Relaxed surfaces of Hg2PdSb2F18 (P-3)

Miller indices refer to the conventional cell with roughly a = 5.1 Å, c = 14.2 Å. A slab's termination, or an adsorbate's site, needn't be the most stable one. Unless it was free, the lattice is the bulk crystal's, which may come from another functional.

A (0001) slab (18 F, 2 Hg, 1 Pd and 2 Sb atoms), relaxed in r2SCAN+rVV10:
23
Lattice="5.0546 0 0 -2.5273 4.3774 0 0 0 26.1478" pbc="T T F"
F 0.846 1.555 7.115
F -1.604 2.868 7.115
F 0.758 4.332 7.115
Sb 0 2.918 8.041
F -0.671 1.583 9.302
F 1.492 3.005 9.302
F -0.821 4.167 9.302
Hg 2.527 1.459 10.653
F 0.641 1.415 11.954
F -1.622 3.115 11.954
F 0.981 4.225 11.954
Pd 0 0 13.074
F 1.546 0.152 14.194
F 4.15 1.263 14.194
F 1.886 2.962 14.194
Hg 0 2.918 15.495
F 3.348 0.21 16.846
F 1.035 1.372 16.846
F 3.198 2.795 16.846
Sb 2.527 1.459 18.107
F 1.769 0.045 19.033
F 4.131 1.51 19.033
F 1.682 2.823 19.033

A (0001) slab (36 F, 4 Hg, 2 Pd and 4 Sb atoms), relaxed in r2SCAN+rVV10 with the first 24 atoms held:
46
Lattice="5.0546 0 0 -2.5273 4.3774 0 0 0 40.4149" pbc="T T F"
Pd 0 0 13.074
F 1.545 0.16 14.193
F 4.144 1.258 14.193
F 1.893 2.959 14.193
Hg 0 2.918 15.486
F 3.347 0.21 16.835
F 1.036 1.374 16.835
F 3.199 2.794 16.835
Sb 2.527 1.459 18.096
F 1.76 0.038 19.008
F 4.141 1.505 19.008
F 1.68 2.834 19.008
F 0.847 1.544 21.407
F -1.614 2.872 21.407
F 0.767 4.339 21.407
Sb 0 2.918 22.318
F -0.672 1.584 23.579
F 1.492 3.004 23.579
F -0.82 4.167 23.579
Hg 2.527 1.459 24.929
F 0.634 1.418 26.222
F -1.616 3.119 26.222
F 0.982 4.218 26.222
Pd 0 0 27.341
F 0.846 1.555 7.115
F -1.604 2.868 7.115
F 0.758 4.332 7.115
Sb 0 2.918 8.041
F -0.671 1.583 9.302
F 1.492 3.005 9.302
F -0.821 4.167 9.302
Hg 2.527 1.459 10.653
F 0.641 1.415 11.954
F -1.622 3.115 11.954
F 0.981 4.225 11.954
F 1.546 0.152 28.461
F 4.15 1.263 28.461
F 1.886 2.962 28.461
Hg 0 2.918 29.762
F 3.348 0.21 31.113
F 1.035 1.372 31.113
F 3.198 2.795 31.113
Sb 2.527 1.459 32.374
F 1.769 0.045 33.3
F 4.131 1.51 33.3
F 1.682 2.823 33.3
